Relaxed structures: Pb(111) on ZrO2(101) (tetragonal zirconia structure)

The metal film is strained to fit the substrate, and the learned potential PET-MAD placed it. DFT then relaxed the substrate's upper half and the film's two nearest planes, with the rest of the film rigid.

The substrate's slab alone (72 O and 36 Zr atoms), relaxed in r2SCAN+rVV10:
108
Lattice="-6.3211 10.7805 0 -6.3211 -10.7805 0 0 0 30.3816" pbc="T T F"
O -7.342 -8.796 5.5
O -7.342 -5.202 5.5
O -7.342 -1.609 5.5
O -1.021 -1.609 5.5
O -7.342 1.985 5.5
O -7.342 5.578 5.5
O -4.515 -7.143 5.751
O -4.515 -3.549 5.751
O -10.836 0.044 5.751
O -4.515 0.044 5.751
O -4.515 3.638 5.751
O -4.515 7.231 5.751
Zr -5.489 -8.908 6.36
Zr -5.489 -5.314 6.36
Zr -5.489 -1.721 6.36
Zr -5.489 1.873 6.36
Zr -5.489 5.466 6.36
Zr -5.489 9.06 6.36
Zr -8.568 -3.668 6.455
Zr -2.247 -3.668 6.455
Zr -8.568 -0.074 6.455
Zr -2.247 -0.074 6.455
Zr -8.568 3.52 6.455
Zr -2.247 3.519 6.455
O -9.403 -5.397 7.049
O -9.403 -1.803 7.049
O -3.082 -1.803 7.049
O -9.403 1.79 7.049
O -3.082 1.79 7.049
O -9.403 5.384 7.049
O -6.687 -7.078 7.276
O -6.687 -3.484 7.276
O -6.687 0.109 7.276
O -0.366 0.109 7.276
O -6.687 3.703 7.276
O -6.687 7.296 7.276
O -5.256 -8.886 8.438
O -5.257 -5.293 8.438
O -11.578 -1.7 8.438
O -5.256 -1.7 8.438
O -5.257 1.894 8.438
O -5.256 5.487 8.438
O -8.82 -3.594 8.737
O -2.499 -3.594 8.737
O -8.82 0 8.737
O -2.499 0 8.737
O -8.82 3.594 8.737
O -2.499 3.594 8.737
Zr -6.514 -7.187 9.327
Zr -3.353 -5.39 9.327
Zr -6.514 -3.594 9.327
Zr -9.674 -1.797 9.327
Zr -3.353 -1.797 9.327
Zr -6.514 0 9.327
Zr -0.193 0 9.327
Zr -9.674 1.797 9.327
Zr -3.353 1.797 9.327
Zr -6.514 3.594 9.327
Zr -3.353 5.39 9.327
Zr -6.514 7.187 9.327
O -7.41 -5.388 9.928
O -7.4 -1.796 9.941
O -1.085 -1.793 9.935
O -7.403 1.801 9.938
O -1.085 1.799 9.938
O -7.403 5.394 9.938
O -4.623 -7.083 10.212
O -4.614 -3.503 10.211
O -10.942 0.094 10.212
O -4.624 0.091 10.218
O -4.618 3.688 10.212
O -4.615 7.289 10.215
O -9.522 -5.288 11.379
O -3.194 -5.294 11.383
O -9.51 -1.679 11.39
O -3.199 -1.701 11.38
O -9.529 1.909 11.367
O -3.204 1.895 11.38
O -6.787 -7.187 11.598
O -6.77 -3.611 11.592
O -6.8 -0.002 11.63
O -0.463 -0.003 11.607
O -6.772 3.597 11.614
O -6.778 7.189 11.602
Zr -7.644 -5.456 12.194
Zr -7.61 -1.88 12.18
Zr -1.318 -1.848 12.194
Zr -1.316 1.742 12.193
Zr -7.662 1.751 12.216
Zr -7.626 5.342 12.191
Zr -4.396 -7.127 12.296
Zr -4.386 -3.542 12.294
Zr -10.72 0.069 12.3
Zr -4.402 0.066 12.299
Zr -4.405 3.654 12.294
Zr -4.391 7.258 12.297
O -5.379 -8.938 12.906
O -5.358 -5.356 12.915
O -5.365 -1.769 12.905
O -5.358 1.836 12.919
O -5.358 5.437 12.913
O -5.36 9.022 12.916
O -8.837 -3.437 13.136
O -2.523 -3.444 13.143
O -2.534 0.152 13.141
O -8.847 3.727 13.141
O -2.531 3.752 13.14
O -8.893 0.237 13.168

The substrate's slab alone (72 O and 36 Zr atoms), relaxed in r2SCAN+rVV10:
108
Lattice="-6.3211 10.7805 0 -6.3211 -10.7805 0 0 0 30.3816" pbc="T T F"
O -7.342 -8.796 5.5
O -7.342 -5.202 5.5
O -7.342 -1.609 5.5
O -1.021 -1.609 5.5
O -7.342 1.985 5.5
O -7.342 5.578 5.5
O -4.515 -7.143 5.751
O -4.515 -3.549 5.751
O -10.836 0.044 5.751
O -4.515 0.044 5.751
O -4.515 3.638 5.751
O -4.515 7.231 5.751
Zr -5.489 -8.908 6.36
Zr -5.489 -5.314 6.36
Zr -5.489 -1.721 6.36
Zr -5.489 1.873 6.36
Zr -5.489 5.466 6.36
Zr -5.489 9.06 6.36
Zr -8.568 -3.668 6.455
Zr -2.247 -3.668 6.455
Zr -8.568 -0.074 6.455
Zr -2.247 -0.074 6.455
Zr -8.568 3.52 6.455
Zr -2.247 3.519 6.455
O -9.403 -5.397 7.049
O -9.403 -1.803 7.049
O -3.082 -1.803 7.049
O -9.403 1.79 7.049
O -3.082 1.79 7.049
O -9.403 5.384 7.049
O -6.687 -7.078 7.276
O -6.687 -3.484 7.276
O -6.687 0.109 7.276
O -0.366 0.109 7.276
O -6.687 3.703 7.276
O -6.687 7.296 7.276
O -5.256 -8.886 8.438
O -5.257 -5.293 8.438
O -11.578 -1.7 8.438
O -5.256 -1.7 8.438
O -5.257 1.894 8.438
O -5.256 5.487 8.438
O -8.82 -3.594 8.737
O -2.499 -3.594 8.737
O -8.82 0 8.737
O -2.499 0 8.737
O -8.82 3.594 8.737
O -2.499 3.594 8.737
Zr -6.514 -7.187 9.327
Zr -3.353 -5.39 9.327
Zr -6.514 -3.594 9.327
Zr -9.674 -1.797 9.327
Zr -3.353 -1.797 9.327
Zr -6.514 0 9.327
Zr -0.193 0 9.327
Zr -9.674 1.797 9.327
Zr -3.353 1.797 9.327
Zr -6.514 3.594 9.327
Zr -3.353 5.39 9.327
Zr -6.514 7.187 9.327
O -7.405 -5.387 9.935
O -7.405 -1.793 9.935
O -1.084 -1.793 9.935
O -7.405 1.8 9.935
O -1.084 1.8 9.935
O -7.405 5.394 9.935
O -4.619 -7.09 10.213
O -4.619 -3.496 10.213
O -10.94 0.097 10.213
O -4.619 0.098 10.213
O -4.619 3.691 10.213
O -4.619 7.285 10.213
O -9.519 -5.284 11.379
O -3.198 -5.284 11.379
O -9.519 -1.69 11.379
O -3.198 -1.69 11.379
O -9.519 1.903 11.379
O -3.198 1.903 11.379
O -6.782 -7.188 11.605
O -6.782 -3.595 11.605
O -6.782 -0.001 11.605
O -0.461 -0.001 11.605
O -6.782 3.593 11.605
O -6.782 7.186 11.605
Zr -7.636 -5.45 12.194
Zr -7.636 -1.856 12.194
Zr -1.315 -1.856 12.194
Zr -7.636 1.737 12.194
Zr -1.315 1.737 12.194
Zr -7.636 5.331 12.194
Zr -4.395 -7.122 12.296
Zr -4.395 -3.528 12.296
Zr -10.716 0.065 12.296
Zr -4.395 0.065 12.296
Zr -4.395 3.659 12.296
Zr -4.395 7.252 12.296
O -5.363 -8.943 12.909
O -5.363 -5.35 12.909
O -5.363 -1.756 12.909
O -5.363 1.837 12.909
O -5.363 5.431 12.909
O -5.363 9.024 12.909
O -8.853 -3.426 13.143
O -2.532 -3.426 13.143
O -8.853 0.167 13.143
O -2.532 0.167 13.143
O -8.853 3.761 13.143
O -2.532 3.761 13.143

The strained film alone (52 Pb atoms), relaxed in r2SCAN+rVV10:
52
Lattice="-6.3211 10.7805 0 -6.3211 -10.7805 0 0 0 30.3816" pbc="T T F"
Pb -5.581 -7.958 15.41
Pb -8.013 -5.47 15.41
Pb -4.609 -4.641 15.41
Pb -10.444 -2.982 15.41
Pb -7.04 -2.153 15.41
Pb -3.637 -1.324 15.41
Pb -9.471 0.335 15.41
Pb -6.068 1.164 15.41
Pb -2.664 1.993 15.41
Pb -8.499 3.652 15.41
Pb -5.095 4.481 15.41
Pb -7.526 6.969 15.41
Pb -6.554 10.286 15.41
Pb -7.508 -7.426 18.165
Pb -4.104 -6.597 18.165
Pb -6.536 -4.109 18.165
Pb -3.132 -3.28 18.165
Pb -8.967 -1.621 18.165
Pb -5.563 -0.792 18.165
Pb -2.159 0.037 18.165
Pb -11.398 0.866 18.165
Pb -7.994 1.696 18.165
Pb -4.591 2.525 18.165
Pb -7.022 5.013 18.165
Pb -3.618 5.842 18.165
Pb -6.049 8.33 18.165
Pb -7.021 -9.365 21.142
Pb -6.048 -6.048 21.142
Pb -8.479 -3.56 21.142
Pb -5.076 -2.731 21.142
Pb -1.672 -1.902 21.142
Pb -10.91 -1.073 21.142
Pb -7.507 -0.243 21.142
Pb -4.103 0.586 21.142
Pb -9.938 2.245 21.142
Pb -6.534 3.074 21.142
Pb -3.131 3.903 21.142
Pb -8.965 5.562 21.142
Pb -5.562 6.391 21.142
Pb -5.562 -7.983 24.002
Pb -7.993 -5.495 24.002
Pb -4.589 -4.666 24.002
Pb -10.424 -3.007 24.002
Pb -7.021 -2.178 24.002
Pb -3.617 -1.349 24.002
Pb -9.452 0.31 24.002
Pb -6.048 1.139 24.002
Pb -2.644 1.968 24.002
Pb -8.479 3.627 24.002
Pb -5.076 4.456 24.002
Pb -7.507 6.944 24.002
Pb -6.534 10.261 24.002
